Relaxed crystal structures

In2GaAlTe4 (I-42m), relaxed in r2SCAN+rVV10:
{"group": "I-42m", "cell": {"a": 8.469, "c": 6.739}, "sites": [["In", "4c", 0, 0.5, 0], ["Al", "2a", 0, 0, 0], ["Ga", "2b", 0, 0, 0.5], ["Te", "8i", 0.1704, 0.1704, 0.2491]]}

PbSnGe2Te4 (R3m), relaxed in r2SCAN+rVV10:
{"group": "R3m", "cell": {"a": 4.344, "c": 44.219}, "sites": [["Pb", "3a", 0, 0, 0], ["Ge", "3a", 0, 0, 0.7507], ["Sn", "3a", 0, 0, 0.499], ["Ge", "3a", 0, 0, 0.2478], ["Te", "3a", 0, 0, 0.3741], ["Te", "3a", 0, 0, 0.1167], ["Te", "3a", 0, 0, 0.8708], ["Te", "3a", 0, 0, 0.6137]]}

PbSn2GeTe4 (R3m), relaxed in r2SCAN+rVV10:
{"group": "R3m", "cell": {"a": 4.423, "c": 44.243}, "sites": [["Pb", "3a", 0, 0, 0], ["Sn", "3a", 0, 0, 0.7534], ["Ge", "3a", 0, 0, 0.4998], ["Sn", "3a", 0, 0, 0.2456], ["Te", "3a", 0, 0, 0.3742], ["Te", "3a", 0, 0, 0.1253], ["Te", "3a", 0, 0, 0.8663], ["Te", "3a", 0, 0, 0.6174]]}

Na2TaNbTe4 (P-6m2), relaxed in r2SCAN+rVV10:
{"group": "P-6m2", "cell": {"a": 3.792, "c": 16.015}, "sites": [["Na", "2g", 0, 0, 0.2504], ["Nb", "1a", 0, 0, 0], ["Ta", "1b", 0, 0, 0.5], ["Te", "2h", "1/3", "2/3", 0.1103], ["Te", "2i", "2/3", "1/3", 0.3904]]}

NaLiNb2Te4 (P-3m1), relaxed in r2SCAN+rVV10:
{"group": "P-3m1", "cell": {"a": 3.789, "c": 15.348}, "sites": [["Li", "1a", 0, 0, 0], ["Na", "1b", 0, 0, 0.5], ["Nb", "2c", 0, 0, 0.2385], ["Te", "2d", "1/3", "2/3", 0.1231], ["Te", "2d", "1/3", "2/3", 0.3538]]}

KNaNb2Te4 (P-3m1), relaxed in r2SCAN+rVV10:
{"group": "P-3m1", "cell": {"a": 3.826, "c": 16.703}, "sites": [["K", "1a", 0, 0, 0], ["Na", "1b", 0, 0, 0.5], ["Nb", "2c", 0, 0, 0.2613], ["Te", "2d", "1/3", "2/3", 0.1565], ["Te", "2d", "1/3", "2/3", 0.3665]]}

Na2TaNbTe4 (Pmmn), relaxed in r2SCAN+rVV10:
{"group": "Pmmn", "origin": 2, "cell": {"a": 3.793, "b": 16.012, "c": 6.568}, "sites": [["Na", "4e", 0.25, 0.0004, 0.25], ["Nb", "2a", 0.25, 0.25, 0.2483], ["Ta", "2b", 0.25, 0.75, 0.2484], ["Te", "4e", 0.25, 0.1404, 0.5843], ["Te", "4e", 0.25, 0.8604, 0.9178]]}

NaLiNb2Te4 (C2/m), relaxed in r2SCAN+rVV10:
{"group": "I2/m", "cell": {"a": 6.699, "b": 3.757, "c": 15.462, "beta": 91.04}, "sites": [["Na", "2a", 0, 0, 0], ["Li", "2c", 0.5, 0.5, 0], ["Nb", "4i", 0.9357, 0, 0.2532], ["Te", "4i", 0.6539, 0, 0.1202], ["Te", "4i", 0.6708, 0, 0.6537]]}

NaLiNb2Te4 (Pnnm), relaxed in r2SCAN+rVV10:
{"group": "Pnnm", "cell": {"a": 6.566, "b": 15.443, "c": 3.789}, "sites": [["Na", "2a", 0, 0, 0], ["Li", "2c", 0, 0.5, 0], ["Nb", "4g", -0.001, 0.2489, 0], ["Te", "4g", 0.3368, 0.1349, 0], ["Te", "4g", 0.328, 0.3642, 0]]}
